Relaxed crystal structures

PaAs (Fm-3m), relaxed in r2SCAN+rVV10:
{"group": "Fm-3m", "cell": {"a": 5.761}, "sites": [["Pa", "4a", 0, 0, 0], ["As", "4b", 0.5, 0.5, 0.5]]}

NbAs (I41md), relaxed in r2SCAN+rVV10:
{"group": "I4_1md", "cell": {"a": 3.451, "c": 11.717}, "sites": [["Nb", "4a", 0, 0, 0], ["As", "4a", 0, 0, 0.4179]]}
